Crystal record: FrKBrCl (P2/m)

This crystal was derived from FrKI2 (R-3m; itself a constructed crystal) by replacing I by Cl, then replacing 50% of the Cl by Br in an ordered pattern.

Our DFT code relaxed the cell in r2SCAN, with our DFT code's soft PAW datasets, plane waves to 500 eV, Gaussian smearing of 0.02 eV. A copy was also relaxed with the hybrid HSE06 (VASP) and PBEsol (our DFT code).

Computing times, on virtual CPUs of a shared AMD EPYC server
Method | k-points | One run
r2SCAN (our DFT code) | 6×4×4 | 92 s on 1 CPU
PBEsol (our DFT code) | 6×4×4 | 76 s on 1 CPU
mBEEF (VASP) | 6×4×4 | not given
r2SCAN+D3(BJ) (our DFT code) | 6×4×4 | 78 s on 1 CPU
HSE12 (VASP) | 3×2×2 | not given
HSE06 (VASP) | 3×2×2 | not given
One run is the wall time to compute the 8-atom cell from scratch, at fixed geometry with those k-points, plus any analysis of its bands, orbitals and charges, which differs between methods. Semilocal runs correct the energies, forces and stresses of HSE12 (VASP) and HSE06 (VASP) for a coarse k-mesh, and a single run's time leaves them out.

The formation energy's elemental references include the Br2 molecule. The HSE06 k-mesh is coarse, which can put its gap about 0.05 eV off.

Property | r2SCAN | HSE06 | PBEsol
Band gap (eV) | 4.74 | 5.33 | 4.14
Formation energy (eV/atom) | −2.105 | −1.941 | −1.875
Volume per atom (Å³) | 40.82 | 41.62 | 39.33
Mean static permittivity | 5.8 | n/a | 6.6
Bulk modulus (GPa) | n/a | n/a | 14

In r2SCAN the gap is direct in this ordered cell; the valence edge is mainly Br p.

At 0 K, r2SCAN finds no imaginary vibration at the zone centre, though r2SCAN+D3(BJ) in our DFT code finds a vibration that is very soft or unstable. Its r2SCAN energy of mixing from FrKCl2 and FrKBr2 in the R-3m structure is +9 meV/atom.

The crystal is monoclinic (P2/m). Its primitive cell in JSON:
{"lattice_angstrom": [[-2.4102, 4.1747, 0.0], [7.237, 4.1783, -0.0019], [-2.4108, -1.3919, -8.106]], "species": ["K", "K", "Cl", "Cl", "Br", "Br", "Fr", "Fr"], "fractional": [[0.5, 0.0, 0.5], [0.0, 0.5, 0.5], [0.0, 0.7607, 0.2806], [0.0, 0.2393, 0.7194], [0.5, 0.2618, 0.2862], [0.5, 0.7382, 0.7138], [0.0, 0.0, 0.0], [0.5, 0.5, 0.0]]}